Relaxed surfaces of CrAl3Zr24N32 (I4/mmm)

Miller indices refer to the conventional cell with roughly a = 9.0 Å, c = 18.0 Å. A slab's termination, or an adsorbate's site, needn't be the most stable one. Unless it was free, the lattice is the bulk crystal's, which may come from another functional.

A (001) slab (6 Al, 2 Cr, 64 N and 48 Zr atoms, net moment 5.7 μB), relaxed in r2SCAN with the first 60 atoms held:
120
Lattice="9.0044 0 0 0 9.0044 0 0 0 30.9457" pbc="T T F"
Al 0 0 12.009
N 2.085 0 12.009
N 6.919 0 12.009
N 0 2.085 12.009
Zr 2.25 2.25 12.009
Zr 6.754 2.25 12.009
N 4.502 2.371 12.009
N 2.371 4.502 12.009
Cr 4.502 4.502 12.009
N 6.633 4.502 12.009
N 4.502 6.633 12.009
Zr 2.25 6.754 12.009
Zr 6.754 6.754 12.009
N 0 6.919 12.009
N 0 0 14.109
N 4.502 4.502 14.143
Zr 2.25 0 14.266
Zr 6.754 0 14.266
Zr 0 2.25 14.266
N 2.252 2.252 14.263
Zr 4.502 2.251 14.264
N 6.753 2.252 14.263
Zr 2.251 4.502 14.264
Zr 6.754 4.502 14.264
Zr 0 6.754 14.266
N 2.252 6.753 14.263
Zr 4.502 6.754 14.264
N 6.753 6.753 14.263
N 4.502 0 14.428
N 0 4.502 14.428
N 2.413 0 16.518
Al 4.502 0 16.518
N 6.591 0 16.518
N 4.502 2.089 16.519
Zr 2.251 2.251 16.518
Zr 6.753 2.251 16.518
N 0 2.413 16.518
Al 0 4.502 16.518
N 2.089 4.502 16.519
N 6.915 4.502 16.519
N 0 6.591 16.518
Zr 2.251 6.753 16.518
Zr 6.753 6.753 16.518
N 4.502 6.915 16.519
N 4.502 0 18.609
N 0 4.502 18.609
Zr 2.251 0 18.773
Zr 6.753 0 18.773
Zr 0 2.251 18.773
N 2.25 2.25 18.774
Zr 4.502 2.252 18.77
N 6.754 2.25 18.774
Zr 2.252 4.502 18.77
Zr 6.752 4.502 18.77
Zr 0 6.753 18.773
N 2.25 6.754 18.774
Zr 4.502 6.752 18.77
N 6.754 6.754 18.774
N 0 0 18.894
N 4.502 4.502 18.928
Zr 2.251 2.251 7.487
Zr 6.753 2.251 7.487
Zr 2.251 6.753 7.487
Zr 6.753 6.753 7.487
N 2.47 0 7.577
N 6.534 0 7.577
N 4.502 2.027 7.575
N 0 2.47 7.577
N 2.027 4.502 7.575
N 6.977 4.502 7.575
N 0 6.534 7.577
N 4.502 6.977 7.575
Al 4.502 0 7.729
Al 0 4.502 7.729
N 4.502 0 9.718
N 2.252 2.252 9.656
N 6.753 2.252 9.656
N 0 4.502 9.718
N 2.252 6.753 9.656
N 6.753 6.753 9.656
Zr 2.244 0 9.75
Zr 6.76 0 9.75
Zr 0 2.244 9.75
Zr 4.502 2.255 9.753
Zr 2.255 4.502 9.753
Zr 6.749 4.502 9.753
Zr 4.502 6.749 9.753
Zr 0 6.76 9.75
N 0 0 9.941
N 4.502 4.502 9.902
Cr 0 0 21.029
Zr 2.248 2.248 20.997
Zr 6.757 2.248 20.997
Al 4.502 4.502 20.955
Zr 2.248 6.757 20.997
Zr 6.757 6.757 20.997
N 2.129 0 21.062
N 6.875 0 21.062
N 0 2.129 21.062
N 4.502 2.436 21.074
N 2.436 4.502 21.074
N 6.568 4.502 21.074
N 4.502 6.568 21.074
N 0 6.875 21.062
Zr 2.283 0 23.151
Zr 6.721 0 23.151
Zr 4.502 2.239 23.158
Zr 0 2.283 23.151
Zr 2.239 4.502 23.158
Zr 6.766 4.502 23.158
Zr 0 6.721 23.151
Zr 4.502 6.766 23.158
N 0 0 23.274
N 2.248 2.248 23.314
N 6.756 2.248 23.314
N 4.502 4.502 23.333
N 2.248 6.756 23.314
N 6.756 6.756 23.314
N 4.502 0 23.464
N 0 4.502 23.464

A (001) slab (6 Al, 2 Cr, 64 N and 48 Zr atoms, net moment 5.6 μB), relaxed in r2SCAN with the first 60 atoms held:
120
Lattice="9.0044 0 0 0 9.0044 0 0 0 30.9367" pbc="T T F"
N 4.502 0 12
N 0 4.502 12
Zr 2.251 0 12.164
Zr 6.753 0 12.164
Zr 0 2.251 12.164
N 2.25 2.25 12.165
Zr 4.502 2.252 12.162
N 6.754 2.25 12.165
Zr 2.252 4.502 12.162
Zr 6.752 4.502 12.162
Zr 0 6.753 12.164
N 2.25 6.754 12.165
Zr 4.502 6.752 12.162
N 6.754 6.754 12.165
N 0 0 12.285
N 4.502 4.502 12.319
Cr 0 0 14.419
N 2.131 0 14.419
N 6.873 0 14.419
N 0 2.131 14.419
Zr 2.252 2.252 14.419
Zr 6.752 2.252 14.419
N 4.502 2.417 14.419
N 2.417 4.502 14.419
Al 4.502 4.502 14.419
N 6.588 4.502 14.419
N 4.502 6.588 14.419
Zr 2.252 6.752 14.419
Zr 6.752 6.752 14.419
N 0 6.873 14.419
N 4.502 4.502 16.518
N 0 0 16.552
Zr 2.251 0 16.673
Zr 6.753 0 16.673
Zr 0 2.251 16.673
N 2.25 2.25 16.672
Zr 4.502 2.252 16.676
N 6.754 2.25 16.672
Zr 2.252 4.502 16.676
Zr 6.752 4.502 16.676
Zr 0 6.753 16.673
N 2.25 6.754 16.672
Zr 4.502 6.752 16.676
N 6.754 6.754 16.672
N 4.502 0 16.837
N 0 4.502 16.837
N 2.413 0 18.928
Al 4.502 0 18.928
N 6.591 0 18.928
N 4.502 2.089 18.927
Zr 2.251 2.251 18.928
Zr 6.753 2.251 18.928
N 0 2.413 18.928
Al 0 4.502 18.928
N 2.089 4.502 18.927
N 6.915 4.502 18.927
N 0 6.591 18.928
Zr 2.251 6.753 18.928
Zr 6.753 6.753 18.928
N 4.502 6.915 18.927
N 0 0 7.475
N 4.502 4.502 7.471
N 4.502 0 7.619
N 2.25 2.25 7.619
N 6.754 2.25 7.619
N 0 4.502 7.619
N 2.25 6.754 7.619
N 6.754 6.754 7.619
Zr 2.232 0 7.779
Zr 6.772 0 7.779
Zr 0 2.232 7.779
Zr 4.502 2.271 7.777
Zr 2.271 4.502 7.777
Zr 6.733 4.502 7.777
Zr 4.502 6.733 7.777
Zr 0 6.772 7.779
N 2.43 0 9.864
N 6.574 0 9.864
N 4.502 2.076 9.863
Zr 2.253 2.253 9.937
Zr 6.751 2.253 9.937
N 0 2.43 9.864
N 2.076 4.502 9.863
N 6.928 4.502 9.863
N 0 6.574 9.864
Zr 2.253 6.751 9.937
Zr 6.751 6.751 9.937
N 4.502 6.928 9.863
Al 4.502 0 9.973
Al 0 4.502 9.973
N 4.502 0 20.987
N 0 4.502 20.987
N 0 0 21.207
Zr 2.246 0 21.183
Zr 6.759 0 21.183
Zr 0 2.246 21.183
Zr 4.502 2.226 21.187
Zr 2.226 4.502 21.187
N 4.502 4.502 21.244
Zr 6.778 4.502 21.187
Zr 0 6.759 21.183
Zr 4.502 6.778 21.187
N 2.255 2.255 21.281
N 6.75 2.255 21.281
N 2.255 6.75 21.281
N 6.75 6.75 21.281
Al 0 0 23.21
Cr 4.502 4.502 23.223
N 2.024 0 23.356
N 6.98 0 23.356
N 0 2.024 23.356
Zr 2.253 2.253 23.443
Zr 6.751 2.253 23.443
N 4.502 2.422 23.358
N 2.422 4.502 23.358
N 6.583 4.502 23.358
N 4.502 6.583 23.358
Zr 2.253 6.751 23.443
Zr 6.751 6.751 23.443
N 0 6.98 23.356
